Relaxed structures: Fm-3m ErAs(100) on Pnma PtSi(011)

7 cells of ErAs(100) on 3 of PtSi(011), with [013] along [11-1]; the film is strained by +3.1% and −1.7% in the plane and +0.1% along its normal. The learned potential PET-MAD placed the film on the substrate, for up to three pairs of terminations. DFT then relaxed up to 6 Å on each side of the interface, with the rest of the substrate held and the rest of the film rigid, and the same atoms of each slab alone.

The interface (35 As, 35 Er, 48 Pt and 48 Si atoms), relaxed in r2SCAN+rVV10:
166
Lattice="5.6106 6.9418 0 -11.2212 6.9418 0 0 0 38.4" pbc="T T F"
Si -0.97 3.049 6.721
Si -7.446 6.523 6.725
Si -1.835 6.523 6.725
Si 3.776 6.523 6.725
Si -6.581 9.991 6.721
Si -0.97 9.991 6.721
Pt -5.614 5.12 7.537
Pt -0.003 5.12 7.537
Pt -8.42 8.592 7.534
Pt -2.809 8.592 7.534
Pt 2.801 8.592 7.534
Pt -5.614 12.062 7.537
Pt -0.045 1.035 7.772
Pt -2.765 4.506 7.768
Pt 2.845 4.506 7.768
Pt -5.656 7.977 7.772
Pt -0.045 7.977 7.772
Pt -2.765 11.448 7.768
Si -4.596 3.086 8.498
Si 1.015 3.086 8.498
Si -9.436 6.558 8.503
Si -3.825 6.558 8.503
Si 1.786 6.558 8.503
Si -4.596 10.027 8.498
Si -1.773 1.318 9.65
Si -7.383 8.26 9.65
Si -1.773 8.26 9.65
Si -6.643 4.788 9.653
Si -1.032 4.788 9.653
Si -6.643 11.73 9.653
Pt -2.805 3.368 10.52
Pt -5.612 6.839 10.523
Pt -0.002 6.839 10.523
Pt -8.416 10.31 10.52
Pt -2.805 10.31 10.52
Pt -5.612 13.781 10.523
Pt 0.022 2.785 10.784
Pt -8.439 6.256 10.782
Pt -2.829 6.256 10.782
Pt 2.782 6.256 10.782
Pt -5.589 9.727 10.784
Pt 0.022 9.727 10.784
Si -4.616 4.842 11.658
Si 0.995 4.842 11.658
Si -9.411 8.313 11.658
Si -3.8 8.313 11.658
Si 1.81 8.313 11.658
Si -4.616 11.784 11.658
Si -1.766 3.119 12.719
Si -6.654 6.603 12.718
Si -0.978 6.614 12.739
Si 4.617 6.593 12.738
Si -7.414 10.074 12.734
Si -1.807 10.074 12.727
Pt -0.018 1.717 13.625
Pt -2.754 5.172 13.581
Pt 2.82 5.195 13.588
Pt -5.65 8.655 13.612
Pt -2.802 12.12 13.63
Pt -0.029 8.661 13.672
Pt -5.608 4.612 13.756
Pt -2.799 8.076 13.8
Pt 2.794 8.063 13.789
Pt 0.025 4.612 13.897
Pt -8.437 8.06 13.882
Pt -5.613 11.53 13.879
Si -4.564 6.638 14.629
Si -3.794 3.18 14.661
Si 1.768 3.188 14.722
Si -3.859 10.1 14.717
Si -10.199 6.647 14.76
Si 1.043 6.656 14.772
Si -0.9 1.448 15.93
Si -7.526 4.8 15.921
Si -1.706 4.902 15.895
Si 3.85 4.907 15.868
Si -6.679 8.332 15.871
Si -1.059 8.343 15.931
Pt -5.559 3.483 16.37
Pt -2.906 6.939 16.5
Pt 2.809 6.984 16.533
Pt -5.667 6.263 16.692
Pt -8.436 6.871 16.736
Pt -5.674 10.367 16.738
Pt -2.728 2.857 16.765
Pt 0.109 3.494 16.831
Pt 0.011 6.334 16.913
Pt -2.914 9.73 16.898
Pt -8.39 9.805 16.857
Pt -5.611 13.292 16.942
Si -3.826 4.903 17.524
Si 0.981 8.499 17.547
Si 1.95 5.015 17.71
Si -4.694 8.278 17.689
Si 1.12 1.436 17.841
Si -3.957 11.761 17.837
Er -6.932 9.974 19.711
As -5.272 7.552 19.924
Er 0.138 3.976 20.026
As 2.649 5.407 19.98
Er -7.626 5.928 19.981
As -1.315 6.441 20.047
Er 5.047 6.979 20.033
As -2.139 2.435 20.075
As -9.353 8.441 20.115
Er -2.757 8.942 20.067
As -0.454 10.447 20.089
As -4.464 11.454 20.137
Er 1.057 7.919 20.245
Er -3.644 4.897 20.282
As -6.923 9.948 22.798
As 0.282 3.981 22.908
Er 2.684 5.426 22.944
As -7.704 6.017 22.86
As 5.078 6.933 22.891
Er -5.322 7.522 22.933
Er -9.342 8.46 22.936
As -2.914 8.96 22.91
Er -0.513 10.457 22.949
Er -4.508 11.439 22.945
Er -2.11 2.476 22.951
As -3.73 5.013 23.005
Er -1.304 6.467 22.95
As 1.097 7.944 22.997
As -2.116 2.508 25.781
Er 0.288 3.996 25.781
Er -3.719 4.987 25.781
As 2.693 5.483 25.781
Er -7.727 5.979 25.781
As -1.315 6.475 25.781
Er 5.097 6.971 25.781
As -5.322 7.467 25.781
Er 1.09 7.963 25.781
As -9.33 8.458 25.781
Er -2.918 8.954 25.781
Er -6.925 9.946 25.781
As -0.513 10.442 25.781
As -4.521 11.434 25.781
Er -2.115 2.511 28.696
As 0.287 3.999 28.664
As -3.721 4.991 28.664
Er 2.694 5.487 28.696
As -7.728 5.982 28.664
Er -1.314 6.478 28.696
As 5.096 6.974 28.664
Er -5.321 7.47 28.696
As 1.088 7.966 28.664
Er -9.329 8.462 28.696
As -2.919 8.957 28.664
As -6.927 9.949 28.664
Er -0.512 10.445 28.696
Er -4.52 11.437 28.696
Er 0.287 4.001 31.494
Er -3.721 4.993 31.494
Er -7.729 5.984 31.494
Er 5.096 6.976 31.494
Er 1.088 7.968 31.494
Er -2.919 8.959 31.494
Er -6.927 9.951 31.494
As -2.116 2.512 31.642
As 2.693 5.487 31.642
As -1.314 6.479 31.642
As -5.322 7.471 31.642
As -9.33 8.462 31.642
As -0.513 10.446 31.642
As -4.521 11.437 31.642

The strained slab of Fm-3m ErAs(100) alone (35 As and 35 Er atoms), relaxed in r2SCAN+rVV10:
70
Lattice="5.6106 6.9418 0 -11.2212 6.9418 0 0 0 25.6" pbc="T T F"
As -2.117 2.498 7.022
As 2.692 5.473 7.022
As -1.315 6.464 7.022
As -5.323 7.456 7.022
As -9.33 8.448 7.022
As -0.514 10.431 7.022
As -4.521 11.423 7.022
Er 0.287 3.986 7.186
Er -3.72 4.977 7.186
Er -7.728 5.969 7.186
Er 5.097 6.961 7.186
Er 1.089 7.952 7.186
Er -2.919 8.944 7.186
Er -6.926 9.936 7.186
Er -2.117 2.498 9.926
Er 2.692 5.473 9.927
Er -1.315 6.464 9.927
Er -5.323 7.456 9.927
Er -9.33 8.448 9.927
Er -0.514 10.431 9.926
Er -4.521 11.422 9.927
As 0.288 3.985 9.959
As -3.72 4.977 9.959
As -7.727 5.968 9.959
As 5.097 6.96 9.959
As 1.089 7.952 9.959
As -2.918 8.944 9.959
As -6.926 9.935 9.959
As -2.117 2.497 12.8
Er 0.288 3.985 12.8
Er -3.72 4.976 12.8
As 2.692 5.472 12.8
Er -7.727 5.968 12.8
As -1.315 6.464 12.8
Er 5.097 6.96 12.8
As -5.323 7.455 12.8
Er 1.089 7.951 12.8
As -9.33 8.447 12.8
Er -2.918 8.943 12.8
Er -6.926 9.935 12.8
As -0.514 10.431 12.8
As -4.521 11.422 12.8
Er -2.116 2.5 15.715
As 0.287 3.988 15.684
As -3.721 4.98 15.684
Er 2.694 5.475 15.715
As -7.729 5.971 15.684
Er -1.314 6.467 15.715
As 5.096 6.963 15.684
Er -5.322 7.459 15.715
As 1.088 7.955 15.684
Er -9.329 8.45 15.715
As -2.92 8.946 15.684
As -6.927 9.938 15.684
Er -0.513 10.434 15.715
Er -4.52 11.425 15.715
Er 0.286 3.99 18.513
Er -3.721 4.981 18.513
Er -7.729 5.973 18.513
Er 5.095 6.965 18.513
Er 1.088 7.956 18.513
Er -2.92 8.948 18.513
Er -6.927 9.94 18.513
As -2.116 2.501 18.661
As 2.693 5.476 18.661
As -1.315 6.468 18.661
As -5.322 7.459 18.661
As -9.33 8.451 18.661
As -0.513 10.434 18.661
As -4.521 11.426 18.661
